Relaxed point defects in Po2S25Ca27 (Immm)

Each is one defect in a periodic cell, named by the atoms that it adds and removes. Nearby atoms may have rearranged, and its site needn't be the most stable one. Unless it was free, the lattice is the bulk crystal's, which may come from another functional.

One S vacancy (Ca54Po4S49), relaxed in r2SCAN:
107
Lattice="-12.2212 0 0 -24.4424 -12.228 0 -24.4424 0 17.2915" pbc="T T T"
Ca -28.625 -10.085 0
Ca -20.259 -10.085 0
Ca -24.442 -9.932 0
S -26.51 -8.094 0
S -22.375 -8.094 0
S -18.332 -8.095 0
Ca -20.374 -6.114 0
Ca -16.29 -6.114 0
Ca -12.221 -6.114 0
S -18.332 -4.133 0
S -14.289 -4.134 0
S -10.154 -4.134 0
Ca -12.221 -2.296 0
Ca -16.404 -2.143 0
Ca -8.038 -2.143 0
Po -10.192 0 0
S -6.111 0 0
Po -2.029 0 0
S -20.366 -6.114 2.836
S -16.298 -6.114 2.836
S -36.664 -10.164 2.921
S -32.577 -10.175 2.898
S -28.529 -10.175 2.898
Ca -30.553 -8.165 2.895
Ca -26.475 -8.16 2.891
Ca -22.41 -8.16 2.891
S -24.442 -6.114 2.882
Ca -22.41 -4.068 2.891
Ca -18.332 -4.063 2.895
Ca -14.253 -4.068 2.891
S -20.356 -2.053 2.898
S -16.308 -2.053 2.898
S -12.221 -2.064 2.921
Ca -6.111 0 2.877
Ca -14.257 0 3.048
Ca -10.185 0 3.048
Ca -28.515 -6.114 5.597
Ca -20.37 -6.114 5.597
S -34.639 -8.167 5.749
S -30.553 -8.176 5.727
S -26.467 -8.167 5.749
S -26.467 -4.061 5.749
S -22.418 -4.061 5.749
S -18.332 -4.052 5.727
Ca -36.664 -10.177 5.752
Ca -32.584 -10.183 5.754
Ca -28.522 -10.183 5.754
Ca -24.442 -6.114 5.768
Ca -24.442 -2.051 5.752
Ca -20.363 -2.045 5.754
Ca -16.301 -2.045 5.754
S -18.332 0 5.767
S -14.257 0 5.81
S -10.186 0 5.81
S -36.664 -10.262 8.646
S -44.838 -10.246 8.646
S -40.71 -10.246 8.646
Ca -30.553 -8.4 8.646
Ca -38.592 -8.282 8.646
Ca -34.736 -8.282 8.646
Po -32.611 -6.114 8.646
Po -28.495 -6.114 8.646
Ca -26.37 -3.946 8.646
Ca -22.514 -3.946 8.646
Ca -30.553 -3.828 8.646
S -24.442 -1.966 8.646
S -20.396 -1.982 8.646
S -16.268 -1.982 8.646
Ca -22.395 0 8.646
Ca -18.332 0 8.646
Ca -14.268 0 8.646
Ca -44.805 -10.183 11.538
Ca -40.743 -10.183 11.538
Ca -36.664 -10.177 11.54
S -38.688 -8.167 11.542
S -34.639 -8.167 11.542
Ca -36.664 -6.114 11.524
S -34.639 -4.061 11.542
S -26.467 -4.061 11.542
Ca -24.442 -2.051 11.54
Ca -32.584 -2.045 11.538
Ca -28.522 -2.045 11.538
S -26.478 0 11.482
S -22.407 0 11.482
S -18.332 0 11.524
S -42.774 -8.176 11.564
S -30.553 -4.052 11.564
Ca -40.736 -6.114 11.695
Ca -32.591 -6.114 11.695
Ca -26.479 0 14.243
Ca -22.406 0 14.243
S -48.885 -10.164 14.371
S -44.798 -10.175 14.394
S -40.75 -10.175 14.394
Ca -46.853 -8.16 14.401
Ca -42.774 -8.165 14.396
Ca -38.696 -8.16 14.401
S -36.664 -6.114 14.409
Ca -38.696 -4.068 14.401
Ca -34.631 -4.068 14.401
Ca -30.553 -4.063 14.396
S -32.577 -2.053 14.394
S -28.529 -2.053 14.394
S -24.442 -2.064 14.371
Ca -30.553 0 14.414
S -44.808 -6.114 14.456
S -40.74 -6.114 14.456
